Relaxed structures: Pnma TiB(210) on F-43m BAs(110)

2 cells of TiB(210) on 5 of BAs(110), with [001] along [001]; the film is strained by +5.0% and −2.0% in the plane and −0.5% along its normal. The learned potential PET-MAD placed the film on the substrate, for up to three pairs of terminations. DFT then relaxed up to 6 Å on each side of the interface, with the rest of the substrate held and the rest of the film rigid, and the same atoms of each slab alone.

The interface (70 As, 118 B and 48 Ti atoms), relaxed in r2SCAN+rVV10:
236
Lattice="0 4.7805 0 -16.9015 0 0 0 0 48" pbc="T T F"
As -13.525 1.116 6.536
As -10.144 1.116 6.536
As -6.764 1.116 6.536
As -3.384 1.116 6.536
As -0.004 1.116 6.536
B -15.214 2.119 7.063
B -11.834 2.119 7.063
B -8.454 2.119 7.063
B -5.073 2.119 7.063
B -1.693 2.119 7.063
As -15.211 3.611 8.378
As -11.831 3.611 8.378
As -8.451 3.611 8.378
As -5.071 3.611 8.378
As -1.69 3.611 8.378
B -13.522 4.776 8.362
B -10.142 4.776 8.362
B -6.762 4.776 8.362
B -3.381 4.776 8.362
B -0.001 4.776 8.362
As -16.899 1.188 10.064
As -13.519 1.188 10.064
As -10.138 1.188 10.064
As -6.758 1.188 10.064
As -3.378 1.188 10.064
B -15.209 2.383 10.081
B -11.828 2.383 10.081
B -8.448 2.383 10.081
B -5.068 2.383 10.081
B -1.688 2.383 10.081
B -13.521 0 11.756
B -10.141 0 11.756
B -6.761 0 11.756
B -3.38 0 11.756
B 0 0 11.756
As -15.211 3.585 11.756
As -11.831 3.585 11.756
As -8.451 3.585 11.756
As -5.07 3.585 11.756
As -1.69 3.585 11.756
As -13.521 1.195 13.446
As -10.141 1.195 13.446
As -6.761 1.195 13.446
As -3.38 1.195 13.446
As 0 1.195 13.446
B -15.211 2.39 13.446
B -11.831 2.39 13.446
B -8.451 2.39 13.446
B -5.07 2.39 13.446
B -1.69 2.39 13.446
B -13.521 0 15.136
B -10.141 0 15.136
B -6.761 0 15.136
B -3.38 0 15.136
B 0 0 15.136
As -15.211 3.585 15.136
As -11.831 3.585 15.136
As -8.451 3.585 15.136
As -5.07 3.585 15.136
As -1.69 3.585 15.136
As -13.521 1.195 16.826
As -10.141 1.195 16.826
As -6.761 1.195 16.826
As -3.38 1.195 16.826
As 0 1.195 16.826
B -15.211 2.39 16.826
B -11.831 2.39 16.826
B -8.451 2.39 16.826
B -5.07 2.39 16.826
B -1.69 2.39 16.826
B -13.521 0 18.517
B -10.141 0 18.517
B -6.761 0 18.517
B -3.38 0 18.517
B 0 0 18.517
As -15.211 3.585 18.517
As -11.831 3.585 18.517
As -8.451 3.585 18.517
As -5.07 3.585 18.517
As -1.69 3.585 18.517
As -13.521 1.195 20.207
As -10.141 1.195 20.207
As -6.761 1.195 20.207
As -3.38 1.195 20.207
As 0 1.195 20.207
B -15.211 2.39 20.207
B -11.831 2.39 20.207
B -8.451 2.39 20.207
B -5.07 2.39 20.207
B -1.69 2.39 20.207
B -13.521 0 21.897
B -10.141 0 21.897
B -6.761 0 21.897
B -3.38 0 21.897
B 0 0 21.897
As -15.211 3.585 21.897
As -11.831 3.585 21.897
As -8.451 3.585 21.897
As -5.07 3.585 21.897
As -1.69 3.585 21.897
As -13.521 1.195 23.587
As -10.141 1.195 23.587
As -6.761 1.195 23.587
As -3.38 1.195 23.587
As 0 1.195 23.587
B -15.211 2.39 23.587
B -11.831 2.39 23.587
B -8.451 2.39 23.587
B -5.07 2.39 23.587
B -1.69 2.39 23.587
As -15.207 3.594 25.231
As -11.826 3.57 25.228
As -8.462 3.563 25.239
B -13.511 4.753 25.226
B -16.895 0.014 25.284
As -5.095 3.611 25.317
As -1.689 3.61 25.297
B -10.148 4.738 25.271
B -6.779 4.776 25.281
B -3.396 0.034 25.362
B -11.811 2.31 26.83
B -15.162 2.368 26.848
As -13.493 1.154 26.894
B -8.505 2.308 26.855
As -10.172 1.113 26.996
As -16.848 1.223 26.972
As -6.818 1.163 26.996
B -5.152 2.435 27.019
B -1.656 2.459 27.002
As -3.405 1.335 27.079
As -11.911 3.423 28.51
As -15.044 3.51 28.527
As -8.621 3.457 28.488
B -13.405 4.75 28.565
B -16.693 0.088 28.704
As -1.484 3.71 28.688
B -7.166 0.065 28.772
As -5.375 3.484 28.949
B -10.208 4.688 28.88
B -3.499 0.938 29.069
B -7.97 0.805 30.193
B -12.385 2.326 30.242
B -16.66 0.772 30.294
Ti -14.392 1.034 30.324
B -3.832 2.015 30.272
Ti -10.053 2.166 30.308
Ti -5.753 0.898 30.389
Ti -1.641 1.961 30.439
Ti -11.864 4.662 30.718
Ti -16.096 3.322 30.793
Ti -7.459 3.28 30.757
Ti -3.247 4.343 30.75
B -9.486 4.755 30.773
B -13.68 3.176 31.035
B -5.149 3.062 31.053
B -0.993 4.673 31.171
B -10.278 0.795 32.198
B -6.048 2.236 32.304
B -14.525 2.312 32.282
B -1.862 0.732 32.366
Ti -7.983 0.932 32.403
Ti -16.42 0.951 32.501
Ti -12.189 2.145 32.463
Ti -3.74 2.055 32.512
Ti -9.659 3.334 32.821
Ti -1.233 3.285 32.933
Ti -13.903 4.545 32.865
Ti -5.435 4.473 32.899
B -11.597 4.678 33.049
B -15.831 3.179 33.108
B -7.376 3.153 33.071
B -3.154 4.619 33.14
B -3.977 0.731 34.433
B -12.419 0.776 34.395
B -16.64 2.278 34.435
B -8.204 2.28 34.391
Ti -10.118 0.946 34.581
Ti -14.345 2.105 34.621
Ti -5.901 2.093 34.618
Ti -1.68 0.928 34.663
Ti -11.802 3.335 35.033
Ti -7.584 4.497 35.035
Ti -3.367 3.311 35.057
Ti -16.035 4.499 35.061
B -9.511 3.158 35.231
B -1.06 3.158 35.231
B -13.738 4.656 35.233
B -5.287 4.656 35.233
B -14.542 0.767 36.557
B -6.092 0.767 36.557
B -10.32 2.269 36.553
B -1.87 2.269 36.553
Ti -12.249 0.934 36.746
Ti -3.798 0.934 36.746
Ti -16.463 2.1 36.742
Ti -8.012 2.1 36.742
Ti -13.94 3.321 37.168
Ti -5.489 3.321 37.168
Ti -9.713 4.492 37.167
Ti -1.262 4.492 37.167
B -11.634 3.151 37.364
B -3.183 3.151 37.364
B -15.858 4.666 37.365
B -7.407 4.666 37.365
B -16.675 0.772 38.687
B -8.224 0.772 38.687
B -12.45 2.265 38.686
B -3.999 2.265 38.686
Ti -14.377 0.926 38.896
Ti -5.926 0.926 38.896
Ti -10.152 2.107 38.893
Ti -1.701 2.107 38.893
Ti -16.073 3.332 39.277
Ti -7.623 3.332 39.277
Ti -11.847 4.483 39.279
Ti -3.396 4.483 39.279
B -13.761 3.151 39.504
B -5.311 3.151 39.504
B -9.535 4.669 39.505
B -1.084 4.669 39.505
B -10.375 0.724 40.862
B -1.925 0.724 40.862
B -14.603 2.315 40.857
B -6.152 2.315 40.857
Ti -16.489 0.963 40.975
Ti -8.038 0.963 40.975
Ti -12.265 2.073 40.973
Ti -3.815 2.073 40.973
Ti -9.729 3.381 41.434
Ti -1.279 3.381 41.434
Ti -13.954 4.436 41.435
Ti -5.503 4.436 41.435
B -15.948 3.207 41.52
B -7.498 3.207 41.52
B -11.723 4.616 41.522
B -3.273 4.616 41.522

The strained slab of Pnma TiB(210) alone (48 B and 48 Ti atoms), relaxed in r2SCAN+rVV10:
96
Lattice="0 4.7805 0 -16.9015 0 0 0 0 25.6" pbc="T T F"
B -16.573 0.787 7.157
B -8.123 0.787 7.157
B -12.348 2.223 7.157
B -3.897 2.223 7.157
Ti -14.336 0.956 7.283
Ti -5.885 0.956 7.283
Ti -10.111 2.053 7.283
Ti -1.66 2.053 7.283
Ti -16.048 3.333 7.686
Ti -7.597 3.333 7.686
Ti -11.822 4.457 7.687
Ti -3.372 4.457 7.687
B -13.684 3.103 7.864
B -5.233 3.103 7.864
B -9.458 4.687 7.864
B -1.008 4.687 7.864
B -10.319 0.737 9.18
B -1.869 0.737 9.18
B -14.545 2.273 9.18
B -6.094 2.273 9.18
Ti -16.466 0.937 9.399
Ti -8.015 0.937 9.399
Ti -12.241 2.072 9.399
Ti -3.79 2.072 9.399
Ti -9.694 3.311 9.772
Ti -1.243 3.311 9.772
Ti -13.919 4.479 9.772
Ti -5.469 4.479 9.772
B -15.862 3.155 9.991
B -7.411 3.155 9.991
B -11.637 4.635 9.991
B -3.186 4.635 9.991
B -12.457 0.739 11.32
B -4.006 0.739 11.32
B -16.682 2.27 11.319
B -8.231 2.27 11.319
Ti -10.158 0.92 11.522
Ti -1.707 0.92 11.522
Ti -14.383 2.089 11.523
Ti -5.933 2.089 11.523
Ti -11.856 3.302 11.96
Ti -3.405 3.302 11.96
Ti -16.081 4.488 11.96
Ti -7.63 4.488 11.96
B -9.546 3.146 12.136
B -1.095 3.146 12.136
B -13.772 4.644 12.139
B -5.321 4.644 12.139
B -14.577 0.755 13.463
B -6.126 0.755 13.463
B -10.355 2.257 13.459
B -1.904 2.257 13.459
Ti -16.497 2.087 13.647
Ti -8.047 2.087 13.647
Ti -12.283 0.922 13.652
Ti -3.833 0.922 13.652
Ti -13.974 3.308 14.073
Ti -5.524 3.308 14.073
Ti -9.748 4.48 14.073
Ti -1.297 4.48 14.073
B -11.669 3.138 14.27
B -3.218 3.138 14.27
B -15.893 4.654 14.271
B -7.442 4.654 14.271
B -16.709 0.76 15.592
B -8.259 0.76 15.592
B -12.484 2.253 15.592
B -4.034 2.253 15.592
Ti -14.412 0.913 15.801
Ti -5.961 0.913 15.801
Ti -10.187 2.095 15.798
Ti -1.736 2.095 15.798
Ti -16.108 3.319 16.183
Ti -7.657 3.319 16.183
Ti -11.882 4.47 16.184
Ti -3.431 4.47 16.184
B -13.796 3.139 16.409
B -5.345 3.139 16.409
B -9.569 4.656 16.411
B -1.119 4.656 16.411
B -10.41 0.711 17.768
B -1.959 0.711 17.768
B -14.637 2.303 17.763
B -6.187 2.303 17.763
Ti -16.523 0.951 17.881
Ti -8.073 0.951 17.881
Ti -12.3 2.06 17.879
Ti -3.849 2.06 17.879
Ti -9.764 3.369 18.339
Ti -1.313 3.369 18.339
Ti -13.988 4.424 18.34
Ti -5.537 4.424 18.34
B -15.983 3.195 18.425
B -7.532 3.195 18.425
B -11.758 4.604 18.427
B -3.307 4.604 18.427
